Relaxed structures from a DFT study of an O vacancy near the interface of amorphous SiO2 on amorphous InGaZnO4 (model 2)

They can include metastable forms and reference structures, such as a clean host or a free molecule. Learned potentials proposed many of the starting structures, and made any amorphous part.

A periodic cell (Ga20In20O149Si35Zn20, charge +2), relaxed in HSE06:
244
Lattice="11 0 0 0 11 0 0 0 26.7144" pbc="T T T"
In 10.974 9.019 0.102
O 6.77 1.342 0.235
O 3.549 9.107 0.157
Zn 8.653 1.032 0.422
O 7.273 3.822 0.497
O 6.558 6.865 0.611
O 6.838 9.454 0.805
O 9.741 10.604 0.886
Zn 10.534 3.947 1.038
Zn 5.721 10.986 1.015
Ga 2.456 10.624 1.064
Zn 2.638 7.593 1.234
O 9.766 7.924 1.408
O 9.474 2.397 1.575
O 1.448 1.049 1.657
O 3.934 6.282 1.711
O 1.42 9.261 1.773
O 4.092 0.07 1.882
O 9.054 5.319 1.969
Zn 2.285 2.592 2.066
Zn 10.586 0.832 2.336
O 0.984 4.183 2.277
In 8.461 9.274 2.278
Zn 10.699 6.647 2.438
In 7.881 3.405 2.592
In 5.714 6.662 2.559
O 1.506 6.946 2.937
O 3.551 3.426 3.076
In 2.831 5.346 3.244
O 6.594 2.045 3.43
O 7.457 7.639 3.389
O 8.916 10.905 3.456
O 6.754 5.085 3.606
Ga 1.641 8.671 3.648
Ga 4.521 10.31 3.552
O 3.518 8.797 3.742
O 6.343 10.227 3.714
Ga 8.477 5.965 3.777
O 0.254 1.663 4.092
Zn 4.82 2.44 4.128
In 0.14 3.681 4.121
O 9.133 4.033 4.33
O 4.448 6.307 4.417
O 10.063 6.655 4.394
Ga 7.353 0.687 4.462
O 3.857 0.663 4.611
O 0.927 10.078 4.624
Zn 1.912 0.881 4.659
Zn 10.084 0.103 5.095
Zn 6.901 8.673 5.102
O 1.593 4.778 5.178
Ga 5.736 5.195 5.329
O 1.771 7.847 5.549
Ga 3.705 7.751 5.478
O 8.672 1.369 5.634
O 4.581 3.713 5.671
O 5.059 9.027 5.949
O 8.367 9.572 6.012
O 6.636 6.76 6.108
O 6.223 0.992 6.235
Ga 2.799 3.745 6.237
In 0.217 6.454 6.173
O 2.279 1.96 6.308
In 8.967 3.284 6.415
O 7.045 4.264 6.385
Ga 1.104 9.532 6.499
In 4.434 0.012 6.603
O 0.032 0.054 6.873
O 9.534 5.356 7.043
O 3.942 6.719 7.038
Zn 7.913 0.463 7.318
Zn 6.133 2.751 7.289
O 10.85 3.098 7.338
Ga 7.735 5.84 7.31
O 2.724 9.92 7.268
O 10.854 8.386 7.431
Ga 0.842 1.571 7.472
Zn 5.553 7.748 7.517
Ga 9.018 8.88 7.559
O 2.798 4.202 7.987
O 8.027 2.332 8.136
O 1.021 6.15 8.183
O 8.193 7.431 8.314
Ga 2.938 6.057 8.418
O 4.42 0.65 8.614
Zn 10.933 4.567 8.634
O 8.37 10.168 8.744
Zn 3.319 2.565 8.93
O 5.384 3.116 9.016
O 7.166 5.295 9.039
O 5.415 8.815 9.031
O 1.642 1.511 9.107
In 3.518 9.737 9.213
Ga 0.62 7.864 9.251
O 2.53 7.772 9.537
Ga 8.588 2.728 9.832
O 4.192 5.855 9.816
Ga 8.666 6.223 9.819
Ga 5.64 4.704 9.923
O 0.47 9.614 10.042
O 9.956 1.535 10.126
O 9.475 4.423 10.11
Zn 9.78 10.592 10.053
O 10.265 7.127 10.222
In 5.295 1.397 10.433
In 6.954 8.974 10.367
Ga 0.669 2.004 10.566
O 3.706 2.659 10.884
O 1.036 3.803 10.895
O 7.344 2.171 11.107
O 3.44 10.576 11.081
Ga 3.692 7.081 11.19
O 7.824 7.152 11.178
O 6.056 10.675 11.319
O 8.667 9.754 11.523
Ga 2.724 3.895 11.719
O 5.919 4.773 11.74
In 1.528 10.105 11.763
Zn 10.564 4.689 11.912
O 5.284 7.908 11.899
O 0.887 1.091 12.124
O 3.002 5.662 12.266
In 9.609 7.967 12.255
O 2.675 8.253 12.277
In 7.574 0.41 12.488
Zn 6.898 3.409 12.688
O 10.741 6.334 12.807
In 6.66 6.428 12.795
In 4.341 9.666 12.791
Zn 1.426 7.048 13.193
O 0.29 9.047 13.313
O 6.154 1.855 13.504
O 2.584 3.406 13.482
O 8.077 4.75 13.515
O 10.332 3.468 13.577
O 8.997 0.727 13.822
O 8.121 7.599 13.827
O 2.432 10.458 13.807
In 0.922 2.11 13.903
O 5.586 10.497 14.185
In 3.446 5.069 14.303
O 5.269 6.187 14.447
Si 9.173 4.103 14.546
Si 1.127 9.835 14.5
Si 5.597 1.004 14.779
O 0.155 0.044 14.996
O 2.151 6.506 15.059
Si 9.516 10.986 15.126
O 4.153 1.539 15.291
O 8.893 9.528 15.308
O 8.305 3.026 15.389
Si 8.156 8.113 15.36
O 4.026 8.207 15.647
O 9.875 5.016 15.703
O 1.601 2.401 15.753
Si 5.288 7.194 15.752
O 1.441 8.905 15.775
O 6.611 8.071 15.865
O 6.616 1.147 16.042
Si 2.513 7.743 16.055
Si 3.118 2.387 16.175
O 3.777 3.98 16.205
O 9.204 0.797 16.474
Si 8.004 1.863 16.461
O 8.973 7.28 16.454
Si 9.417 5.847 17.016
O 5.027 6.191 16.996
Si 4.625 4.698 17.445
O 2.518 7.408 17.62
O 3.116 1.937 17.716
O 5.928 3.834 17.711
O 8.18 5.126 17.76
O 8.028 2.458 17.959
O 10.549 6.097 18.143
Si 7.399 3.869 18.38
O 0.72 0.753 18.48
Si 1.999 1.73 18.848
O 3.732 4.713 18.765
Si 2.563 7.819 19.177
O 9.818 9.762 19.281
O 1.385 3.114 19.396
O 2.979 9.365 19.396
Si 10.843 10.997 19.619
Si 10.831 6.497 19.688
O 1.113 7.468 19.772
O 2.888 0.991 19.996
O 7.345 3.971 19.974
O 3.641 6.971 20.016
Si 3.808 5.389 20.238
O 9.645 7.373 20.381
O 9.949 1.059 20.481
O 0.086 5.124 20.518
Si 2.558 10.492 20.473
Si 9.252 8.922 20.587
O 0.969 10.397 20.644
Si 1.217 3.989 20.741
O 5.219 5.186 20.946
O 7.662 8.983 20.999
O 2.619 4.724 21.098
Si 6.595 4.448 21.305
Si 9.429 0.453 21.892
O 9.819 9.839 21.856
O 3.291 10.297 21.893
O 7.807 0.421 22.049
O 0.877 2.974 21.955
O 7.54 5.441 22.122
O 6.232 3.14 22.185
Si 7.292 9.886 22.313
O 5.699 9.793 22.58
Si 4.426 10.665 22.928
O 10.12 1.29 23.084
O 4.816 1.184 23.206
Si 0.506 2.107 23.243
O 9.037 7.172 23.422
Si 5.509 2.632 23.498
O 9.684 4.683 23.466
Si 8.388 5.68 23.464
O 1.64 0.963 23.585
O 7.93 9.498 23.745
O 4.274 3.576 23.99
O 0.971 5.734 24.314
Si 8.967 8.448 24.397
O 3.656 10.254 24.448
O 0.434 3.097 24.529
Si 10.817 4.613 24.596
O 6.551 2.586 24.748
O 7.521 5.452 24.781
O 3.161 7.404 24.794
Si 2.373 0.553 24.942
O 10.37 8.988 24.891
O 5.534 8.514 25.348
Si 2.08 6.256 25.376
Si 3.926 8.714 25.381
Si 3.643 3.454 25.471
O 2.969 1.926 25.584
O 2.808 4.803 25.802
O 8.141 7.972 25.76
O 1.629 10.689 26.035
O 10.18 4.815 26.089
Si 6.353 2.817 26.348
Si 6.699 8.227 26.454
O 4.812 3.264 26.588
O 1.351 7.016 26.595
In 8.233 5.668 26.675

A periodic cell (Ga20In20O149Si35Zn20, charge +1, net moment 1 μB), relaxed in HSE06:
244
Lattice="11 0 0 0 11 0 0 0 26.7144" pbc="T T T"
O 3.566 9.062 0.134
In 10.982 9.052 0.074
O 6.791 1.377 0.16
Zn 8.691 1.065 0.375
O 7.223 3.857 0.521
O 6.681 6.876 0.73
O 6.865 9.461 0.83
O 9.767 10.642 0.906
Zn 5.739 10.986 0.86
Zn 10.512 3.97 0.98
Ga 2.536 10.538 1.128
Zn 2.666 7.577 1.215
O 9.775 7.963 1.416
O 9.485 2.414 1.565
O 3.97 6.273 1.711
O 4.194 0.022 1.846
Zn 2.297 2.614 1.752
O 1.452 9.195 1.799
O 9.087 5.317 1.981
O 1.624 0.887 2.128
O 0.993 4.124 2.181
In 8.468 9.285 2.307
Zn 10.59 0.82 2.374
Zn 10.711 6.685 2.428
In 7.895 3.409 2.601
In 5.726 6.673 2.606
O 1.525 6.883 2.943
O 3.499 3.362 2.994
In 2.862 5.295 3.214
O 6.606 2.034 3.412
O 7.482 7.634 3.435
Ga 4.581 10.277 3.521
O 8.931 10.909 3.477
O 6.774 5.076 3.617
Ga 1.664 8.632 3.642
O 3.554 8.772 3.727
Ga 8.502 5.963 3.783
O 6.39 10.192 3.754
Zn 4.796 2.42 4.031
In 0.161 3.672 4.041
O 0.149 1.671 4.177
Zn 1.921 0.866 4.297
O 9.154 4.043 4.331
O 4.46 6.281 4.421
O 10.084 6.666 4.4
O 3.877 0.639 4.537
Ga 7.351 0.685 4.461
O 0.936 10.05 4.607
Zn 10.094 0.124 5.116
O 1.601 4.743 5.146
Zn 6.906 8.67 5.131
Ga 5.751 5.164 5.327
Ga 3.721 7.736 5.468
O 1.793 7.826 5.542
O 4.588 3.681 5.604
O 8.642 1.358 5.653
O 5.048 9.026 5.961
O 6.641 6.741 6.123
O 8.36 9.57 6.051
O 6.198 0.972 6.245
O 2.308 1.89 6.22
Ga 2.808 3.678 6.177
In 0.247 6.423 6.155
In 8.996 3.266 6.4
O 7.057 4.244 6.394
In 4.355 0.058 6.546
Ga 1.108 9.533 6.466
O 0.009 0.02 6.895
O 3.953 6.706 7.036
O 9.55 5.338 7.054
Zn 7.89 0.426 7.309
Zn 6.155 2.716 7.28
O 10.872 3.074 7.329
Ga 7.746 5.822 7.314
O 2.713 9.914 7.266
Ga 0.88 1.544 7.393
O 10.879 8.362 7.428
Zn 5.554 7.748 7.506
Ga 9.051 8.864 7.566
O 2.823 4.161 7.927
O 8.043 2.31 8.135
O 1.044 6.124 8.181
O 8.22 7.416 8.321
Ga 2.952 6.006 8.387
O 4.412 0.649 8.593
Zn 10.937 4.545 8.616
O 8.372 10.141 8.762
Zn 3.326 2.544 8.9
O 5.404 3.101 9.008
O 7.175 5.291 9.048
O 5.422 8.784 9.041
O 1.638 1.51 9.064
Ga 0.642 7.851 9.238
In 3.54 9.73 9.186
O 2.55 7.764 9.539
Ga 8.593 2.72 9.825
O 4.173 5.808 9.812
Ga 8.686 6.216 9.817
Ga 5.647 4.689 9.915
O 0.479 9.604 10.031
Zn 9.8 10.593 10.04
O 9.482 4.414 10.115
O 9.955 1.53 10.15
O 10.291 7.116 10.226
In 7 8.985 10.32
In 5.292 1.388 10.412
Ga 0.68 2.004 10.53
O 3.704 2.658 10.862
O 1.036 3.804 10.884
O 7.35 2.171 11.108
O 3.451 10.575 11.06
Ga 3.679 7.085 11.156
O 7.842 7.157 11.172
O 6.069 10.667 11.288
O 8.685 9.757 11.521
Ga 2.73 3.902 11.694
O 5.928 4.772 11.736
In 1.537 10.115 11.741
Zn 10.569 4.68 11.919
O 5.273 7.893 11.88
O 0.902 1.106 12.103
O 2.988 5.674 12.249
In 9.622 7.968 12.25
O 2.671 8.261 12.273
In 7.577 0.408 12.463
Zn 6.904 3.408 12.684
O 10.744 6.326 12.819
In 6.663 6.438 12.775
In 4.346 9.654 12.761
Zn 1.431 7.048 13.179
O 0.279 9.07 13.286
O 6.157 1.854 13.493
O 2.596 3.418 13.461
O 10.327 3.458 13.604
O 8.067 4.734 13.555
O 8.133 7.592 13.826
O 2.418 10.481 13.79
O 8.938 0.67 13.866
In 0.943 2.113 13.891
O 5.571 10.495 14.158
In 3.45 5.087 14.28
O 5.263 6.22 14.415
Si 1.112 9.854 14.474
Si 9.164 4.082 14.581
Si 5.589 0.997 14.757
O 0.145 0.064 14.989
O 2.151 6.509 15.065
Si 9.508 10.951 15.157
O 4.148 1.542 15.267
O 8.308 2.999 15.431
Si 8.144 8.091 15.365
O 8.985 9.453 15.365
O 4.007 8.237 15.602
O 1.623 2.442 15.738
Si 5.279 7.24 15.709
O 1.414 8.912 15.741
O 9.854 4.992 15.753
O 6.578 8.154 15.799
O 6.592 1.125 16.033
Si 2.503 7.77 16.037
Si 3.142 2.417 16.156
O 3.836 3.997 16.167
O 9.173 0.754 16.505
Si 7.975 1.828 16.485
O 8.809 7.182 16.5
O 5.059 6.23 16.955
Si 9.39 5.806 17.076
Si 4.638 4.747 17.423
O 2.531 7.503 17.611
O 3.145 1.99 17.702
O 5.925 3.894 17.785
O 8.264 5.022 17.928
O 7.947 2.385 17.996
O 10.557 6.173 18.134
O 0.743 0.812 18.436
Si 7.381 3.801 18.487
O 3.665 4.816 18.683
Si 2.016 1.786 18.828
Si 2.565 7.922 19.17
O 9.853 9.805 19.25
O 1.391 3.177 19.355
O 2.98 9.459 19.413
Si 10.855 0.061 19.575
Si 10.845 6.565 19.682
O 1.118 7.547 19.754
O 2.893 1.071 19.992
O 3.64 7.059 19.991
O 7.286 3.813 20.089
Si 3.797 5.475 20.163
O 9.942 1.13 20.404
O 9.667 7.435 20.389
O 0.111 5.185 20.5
Si 2.559 10.582 20.508
Si 9.28 8.992 20.574
O 0.963 10.493 20.625
Si 1.245 4.048 20.704
O 5.243 5.275 20.78
O 7.694 9.058 20.953
O 2.644 4.789 21.052
Si 6.479 4.433 21.341
Si 9.426 0.542 21.828
O 9.83 9.932 21.832
O 0.936 3.023 21.917
O 7.811 0.513 21.974
O 3.205 10.408 21.951
O 7.424 5.43 22.152
Si 7.263 9.985 22.239
O 5.867 3.257 22.26
O 5.674 9.893 22.337
O 10.103 1.419 22.997
Si 4.395 10.601 22.996
Si 0.466 2.251 23.229
O 4.796 1.122 23.343
O 9.623 4.88 23.432
O 8.881 7.307 23.366
Si 8.277 5.8 23.46
Si 5.271 2.631 23.596
O 7.854 9.622 23.716
O 1.526 1.242 23.963
O 3.946 3.404 24.182
O 0.942 5.872 24.304
Si 8.898 8.569 24.373
O 3.913 9.914 24.367
O 0.315 3.306 24.455
Si 10.745 4.812 24.563
O 6.409 2.755 24.758
O 7.469 5.546 24.807
O 3.185 7.361 24.787
O 10.311 9.103 24.858
Si 2.038 6.377 25.386
O 5.588 8.293 25.436
Si 4.005 8.65 25.355
Si 1.339 1.259 25.591
Si 3.466 3.574 25.709
O 8.18 8.036 25.773
O 2.764 4.997 25.945
O 10.155 4.951 26.081
O 1.603 10.811 26.236
O 2.41 2.393 26.25
Si 6.292 2.866 26.367
Si 6.756 8.201 26.514
O 1.287 7.164 26.577
O 4.734 3.241 26.682
In 8.231 5.675 26.691

A periodic cell (Ga20In20O149Si35Zn20), relaxed in HSE06:
244
Lattice="11 0 0 0 11 0 0 0 26.7144" pbc="T T T"
O 3.579 9.046 0.128
In 10.997 9.068 0.09
O 6.589 1.505 0.345
O 7.137 3.937 0.542
O 6.65 6.855 0.691
Zn 5.745 -0.001 0.847
O 6.795 9.421 0.851
O 9.839 10.654 0.942
Zn 10.564 4.092 0.971
Ga 2.539 10.555 1.137
Zn 2.674 7.583 1.204
O 9.761 7.977 1.41
O 9.629 2.462 1.55
Zn 2.316 2.611 1.717
O 3.955 6.269 1.718
O 1.492 9.189 1.821
O 9.102 5.317 1.947
O 4.19 10.976 1.869
O 1.619 0.897 2.163
O 1.05 4.163 2.177
In 8.458 9.354 2.22
Zn 10.53 0.806 2.477
In 7.904 3.294 2.465
Zn 10.688 6.744 2.464
In 5.737 6.642 2.582
O 3.47 3.328 3.043
O 1.512 6.882 2.967
In 2.85 5.28 3.202
O 7.484 7.606 3.404
O 6.636 2.047 3.486
Ga 4.595 10.253 3.523
O 8.938 10.888 3.511
O 6.765 5.035 3.589
Ga 1.686 8.627 3.648
Ga 8.49 5.899 3.735
O 3.569 8.75 3.768
O 6.401 10.178 3.779
Zn 4.809 2.4 4.025
In 0.15 3.649 3.978
Zn 1.935 0.855 4.265
O 0.154 1.657 4.252
O 9.144 3.986 4.287
O 4.457 6.244 4.428
O 10.059 6.611 4.409
O 3.888 0.615 4.549
Ga 7.364 0.664 4.476
O 0.946 10.029 4.628
Zn 6.938 8.631 5.093
Zn 10.093 0.059 5.159
O 1.581 4.706 5.156
Ga 5.774 5.13 5.293
Ga 3.74 7.707 5.472
O 4.61 3.651 5.63
O 1.801 7.799 5.566
O 8.652 1.307 5.69
O 5.071 9 5.978
O 8.383 9.532 6.048
In 0.265 6.381 6.13
O 6.65 6.711 6.121
Ga 2.815 3.65 6.164
O 6.201 0.947 6.278
O 2.338 1.858 6.256
In 9.008 3.234 6.36
O 7.08 4.221 6.384
In 4.357 0.033 6.544
Ga 1.126 9.498 6.476
O 0.022 10.977 6.933
O 9.564 5.309 7.061
O 3.958 6.7 7.058
Zn 7.88 0.412 7.331
Zn 6.146 2.711 7.26
Ga 7.756 5.792 7.303
O 2.725 9.887 7.284
Ga 0.887 1.517 7.393
O 10.855 3.029 7.353
O 10.888 8.331 7.445
Zn 5.576 7.732 7.498
Ga 9.065 8.836 7.561
O 2.825 4.135 7.921
O 8.042 2.3 8.138
O 1.05 6.101 8.193
O 8.23 7.39 8.322
Ga 2.956 5.97 8.385
O 4.415 0.623 8.607
Zn 10.916 4.532 8.584
O 8.376 10.112 8.766
Zn 3.324 2.515 8.89
O 5.408 3.084 9.006
O 7.175 5.274 9.048
O 1.634 1.488 9.078
O 5.431 8.746 9.055
Ga 0.645 7.822 9.238
In 3.556 9.703 9.192
O 2.553 7.747 9.566
Ga 8.597 2.712 9.816
O 4.158 5.772 9.828
Ga 8.685 6.2 9.815
Ga 5.647 4.671 9.911
O 0.478 9.576 10.045
Zn 9.815 10.579 10.025
O 9.483 4.402 10.124
O 9.947 1.514 10.177
O 10.294 7.095 10.239
In 7.022 8.983 10.302
In 5.301 1.375 10.403
Ga 0.676 1.991 10.535
O 3.708 2.639 10.861
O 1.037 3.781 10.916
O 7.356 2.165 11.112
O 3.456 10.547 11.07
Ga 3.666 7.071 11.157
O 7.843 7.15 11.172
O 6.081 10.655 11.287
O 8.698 9.749 11.52
Ga 2.739 3.885 11.694
O 5.933 4.759 11.737
In 1.539 10.098 11.744
Zn 10.568 4.672 11.919
O 5.259 7.87 11.892
O 0.9 1.088 12.11
In 9.626 7.956 12.244
O 2.979 5.659 12.257
O 2.665 8.244 12.297
In 7.598 0.406 12.444
Zn 6.908 3.397 12.687
O 10.737 6.311 12.838
In 6.659 6.431 12.768
In 4.348 9.633 12.766
Zn 1.426 7.031 13.189
O 0.268 9.065 13.291
O 6.167 1.837 13.495
O 2.615 3.398 13.466
O 10.327 3.446 13.623
O 8.064 4.72 13.574
O 8.132 7.585 13.827
O 2.409 10.475 13.8
O 8.922 0.649 13.887
In 0.951 2.104 13.889
O 5.56 10.479 14.168
In 3.453 5.077 14.279
O 5.265 6.21 14.415
Si 1.103 9.845 14.478
Si 9.164 4.069 14.597
Si 5.591 0.983 14.755
O 0.137 0.052 15.006
O 2.15 6.489 15.081
Si 9.502 10.934 15.174
O 4.149 1.533 15.26
Si 8.137 8.077 15.366
O 8.99 9.431 15.388
O 8.307 2.986 15.451
O 4.002 8.225 15.6
O 1.627 2.441 15.738
Si 5.277 7.233 15.705
O 1.407 8.895 15.739
O 9.849 4.976 15.776
O 6.569 8.158 15.791
O 6.584 1.113 16.04
Si 2.499 7.759 16.041
Si 3.149 2.41 16.15
O 3.852 3.987 16.164
O 9.161 0.737 16.522
Si 7.965 1.815 16.5
O 8.774 7.154 16.505
O 5.072 6.223 16.952
Si 9.375 5.792 17.095
Si 4.637 4.745 17.426
O 2.533 7.512 17.618
O 3.151 1.977 17.694
O 5.912 3.893 17.827
O 7.925 2.368 18.012
O 8.262 4.998 17.956
O 10.536 6.189 18.148
O 0.741 0.812 18.428
Si 7.371 3.784 18.523
O 3.633 4.838 18.658
Si 2.013 1.788 18.816
Si 2.562 7.933 19.177
O 1.393 3.192 19.313
O 9.849 9.812 19.257
O 2.978 9.47 19.42
Si 10.851 0.071 19.575
Si 10.839 6.576 19.697
O 1.115 7.554 19.755
O 2.886 1.082 19.986
O 3.636 7.067 19.994
O 7.285 3.79 20.126
Si 3.787 5.479 20.145
O 9.941 1.151 20.387
O 9.674 7.456 20.413
O 0.113 5.185 20.495
Si 2.556 10.595 20.515
Si 9.28 9.015 20.595
O 0.96 10.501 20.62
Si 1.246 4.04 20.682
O 5.243 5.266 20.722
O 2.641 4.788 21.036
O 7.694 9.083 20.964
Si 6.467 4.455 21.357
Si 9.418 0.588 21.822
O 9.83 9.977 21.836
O 7.803 0.549 21.947
O 0.958 2.978 21.859
O 3.195 10.426 21.957
O 7.395 5.506 22.118
Si 7.256 10.026 22.241
O 5.842 3.329 22.318
O 5.666 9.939 22.32
O 10.079 1.494 22.974
Si 4.391 10.643 22.999
Si 0.468 2.291 23.219
O 4.776 1.17 23.311
O 9.585 4.936 23.388
Si 8.246 5.865 23.436
O 8.858 7.37 23.358
Si 5.217 2.677 23.639
O 7.845 9.678 23.716
O 1.461 1.271 24.006
O 3.852 3.413 24.178
O 0.864 6.019 24.252
O 0.368 3.436 24.353
Si 8.88 8.621 24.388
O 3.93 9.953 24.371
Si 10.722 4.897 24.506
O 3.147 7.417 24.74
O 6.311 2.796 24.825
O 7.438 5.596 24.774
O 10.294 9.151 24.871
Si 1.982 6.458 25.34
Si 4 8.673 25.34
O 5.576 8.281 25.395
Si 1.205 1.27 25.637
Si 3.354 3.623 25.7
O 8.158 8.075 25.773
O 2.649 5.055 25.883
O 10.14 4.993 26.032
O 1.669 10.833 26.235
O 2.294 2.454 26.267
Si 6.169 2.903 26.446
Si 6.722 8.195 26.501
Zn 10.046 1.293 26.645
O 1.269 7.229 26.564
O 4.614 3.395 26.694
In 8.203 5.666 26.663

A periodic cell (Ga20In20O149Si35Zn20), relaxed in HSE06:
244
Lattice="11 0 0 0 11 0 0 0 26.7144" pbc="T T T"
O 4.722 3.144 0.037
O 3.501 9.186 -0.001
In 8.444 5.556 0.082
O 6.856 1.337 0.192
In 0.048 8.781 0.309
O 7.24 3.824 0.487
Zn 0.272 3.526 0.594
O 6.884 6.849 0.664
Ga 2.441 10.545 0.828
Zn 5.811 0.015 0.924
O 6.736 9.342 0.952
O 9.782 10.362 1.036
Zn 2.777 7.611 1.227
O 9.773 2.321 1.306
O 9.76 7.594 1.345
O 1.551 0.982 1.505
Zn 2.774 2.415 1.606
O 4.061 6.298 1.719
O 4.127 0.073 1.765
O 1.553 9.222 1.814
O 8.998 5.155 2.079
Zn 10.684 0.723 2.23
O 0.905 4.465 2.234
In 8.496 9.165 2.267
In 8.127 3.205 2.395
Zn 10.844 6.278 2.358
In 5.857 6.608 2.548
O 1.598 6.941 2.937
O 3.472 3.309 3.082
In 2.874 5.29 3.174
O 6.717 2.038 3.383
Ga 4.535 10.327 3.433
O 7.532 7.606 3.456
O 8.932 10.79 3.518
Ga 1.711 8.645 3.65
O 6.77 5.06 3.693
Ga 8.521 5.831 3.795
O 3.58 8.806 3.782
O 6.329 10.203 3.782
O 0.299 1.59 3.978
Zn 4.918 2.455 4.049
In 0.199 3.617 3.953
O 9.195 3.865 4.329
Ga 7.412 0.637 4.408
O 4.443 6.256 4.436
O 10.131 6.504 4.376
O 3.908 0.667 4.549
Zn 1.982 0.886 4.549
O 0.989 10.052 4.632
Zn 10.167 0.125 5.04
Zn 6.89 8.655 5.107
O 1.596 4.691 5.17
Ga 5.766 5.167 5.336
Ga 3.739 7.705 5.472
O 8.694 1.293 5.647
O 4.62 3.661 5.645
O 1.799 7.812 5.579
O 5.069 8.979 6.022
In 0.283 6.357 6.123
O 8.298 9.528 6.124
Ga 2.832 3.677 6.186
O 6.639 6.716 6.183
O 6.224 0.976 6.261
O 2.293 1.894 6.288
In 8.998 3.218 6.381
O 7.081 4.221 6.428
Ga 1.126 9.497 6.49
In 4.434 10.989 6.545
O 0.035 0.011 6.875
O 9.563 5.312 7.075
O 3.942 6.695 7.073
Zn 7.913 0.369 7.278
Zn 6.166 2.699 7.298
Ga 7.755 5.784 7.346
O 2.727 9.926 7.287
O 10.839 3.023 7.397
Ga 0.87 1.519 7.465
Zn 5.558 7.716 7.545
O 10.885 8.352 7.468
Ga 9.053 8.822 7.595
O 2.836 4.135 7.949
O 8.054 2.259 8.15
O 1.046 6.106 8.201
Ga 2.951 5.976 8.412
O 8.236 7.378 8.373
O 4.438 0.62 8.612
Zn 10.889 4.554 8.59
O 8.388 10.107 8.806
Zn 3.338 2.521 8.922
O 5.414 3.082 9.037
O 1.649 1.484 9.124
O 7.183 5.262 9.096
O 5.424 8.744 9.095
In 3.547 9.714 9.203
Ga 0.642 7.826 9.258
O 2.552 7.75 9.58
Ga 8.607 2.697 9.826
Ga 5.646 4.67 9.948
O 4.158 5.775 9.855
Ga 8.69 6.195 9.861
O 9.493 4.394 10.149
O 0.49 9.581 10.074
Zn 9.821 10.575 10.062
O 9.965 1.512 10.202
O 10.305 7.092 10.274
In 7.037 8.985 10.321
In 5.311 1.364 10.421
Ga 0.688 1.995 10.583
O 3.723 2.639 10.896
O 1.055 3.777 10.973
O 7.366 2.16 11.13
O 3.46 10.553 11.088
Ga 3.671 7.073 11.187
O 7.849 7.151 11.215
O 6.089 10.649 11.324
O 8.709 9.749 11.561
Ga 2.761 3.885 11.742
O 5.926 4.763 11.776
In 1.547 10.097 11.782
O 5.262 7.866 11.932
Zn 10.582 4.675 11.951
O 0.908 1.087 12.155
O 2.991 5.664 12.299
In 9.63 7.954 12.287
O 2.67 8.25 12.318
In 7.612 0.409 12.474
Zn 6.91 3.395 12.704
In 6.66 6.434 12.812
In 4.365 9.644 12.781
O 10.747 6.312 12.874
Zn 1.432 7.046 13.232
O 0.28 9.056 13.342
O 6.186 1.833 13.527
O 2.631 3.406 13.515
O 8.068 4.72 13.591
O 10.331 3.444 13.658
O 2.417 10.474 13.836
O 8.931 0.669 13.921
In 0.962 2.111 13.931
O 8.135 7.589 13.875
O 5.558 10.482 14.209
In 3.457 5.094 14.327
O 5.27 6.221 14.472
Si 1.113 9.85 14.524
Si 9.161 4.07 14.621
Si 5.603 0.987 14.79
O 0.141 0.057 15.042
O 2.157 6.51 15.13
Si 9.504 10.956 15.212
O 4.167 1.557 15.291
Si 8.148 8.089 15.412
O 8.976 9.459 15.425
O 8.296 3.002 15.485
O 4.012 8.233 15.678
O 1.641 2.441 15.781
O 9.843 4.982 15.796
Si 5.284 7.237 15.769
O 1.421 8.914 15.797
O 6.585 8.149 15.858
O 6.592 1.118 16.081
Si 2.505 7.771 16.106
Si 3.165 2.422 16.19
O 3.849 4.005 16.218
Si 7.964 1.837 16.544
O 8.822 7.182 16.545
O 9.17 0.767 16.561
O 5.069 6.228 17.018
Si 9.377 5.793 17.118
Si 4.629 4.753 17.491
O 3.179 1.989 17.734
O 2.525 7.514 17.685
O 5.9 3.896 17.892
O 8.236 5.028 17.969
O 7.919 2.401 18.056
O 10.549 6.129 18.179
O 0.779 0.771 18.343
Si 7.365 3.817 18.573
O 3.639 4.83 18.736
Si 2.01 1.766 18.817
O 9.845 9.75 19.093
O 1.359 3.148 19.342
Si 2.52 7.907 19.253
Si 10.803 0.046 19.426
O 2.922 9.44 19.532
Si 10.814 6.535 19.729
O 1.061 7.542 19.805
O 2.841 1.048 20.01
O 9.815 1.157 20.09
O 3.556 7.028 20.099
O 7.297 3.873 20.182
Si 3.772 5.447 20.236
O 9.618 7.442 20.375
Si 9.187 9.005 20.419
O 0.113 5.155 20.544
O 0.832 10.529 20.576
Si 2.433 10.592 20.567
Si 1.218 3.969 20.733
O 7.57 9.036 20.673
O 5.252 5.34 20.809
O 2.639 4.682 21.097
Si 6.489 4.527 21.435
O 7.532 0.565 21.489
Si 9.145 0.68 21.487
O 9.598 10.076 21.63
O 0.872 2.88 21.883
O 5.446 9.959 21.933
Si 7.04 10.044 21.859
O 2.969 10.474 22.065
O 7.456 5.513 22.249
O 5.811 3.418 22.372
O 9.632 1.695 22.636
Si 4.343 10.686 22.866
O 4.794 1.198 23.135
Si 0.129 2.142 23.118
O 8.852 7.53 23.297
O 9.768 5.134 23.431
O 7.564 9.764 23.383
Si 8.381 5.974 23.495
Si 5.195 2.667 23.644
O 0.712 0.759 23.748
Si 8.675 8.88 24.151
O 0.162 3.189 24.337
O 3.841 3.292 24.307
O 1.158 5.694 24.33
O 4.158 10.027 24.315
O 10.105 9.607 24.442
Si 10.848 4.758 24.553
O 3.08 7.613 24.572
O 6.352 2.73 24.782
O 7.692 5.768 24.907
Si 10.932 10.972 24.978
Si 2.216 6.441 25.302
Si 4.028 8.739 25.253
O 5.525 8.174 25.495
O 8.127 8.508 25.641
Si 3.473 3.745 25.832
O 3.318 5.356 25.802
O 1.088 10.268 25.934
O 10.343 4.843 26.1
Si 6.303 2.77 26.406
Zn 9.411 0.992 26.538
O 1.421 7.115 26.547
Si 6.778 8.203 26.494
O 2.164 3.15 26.564
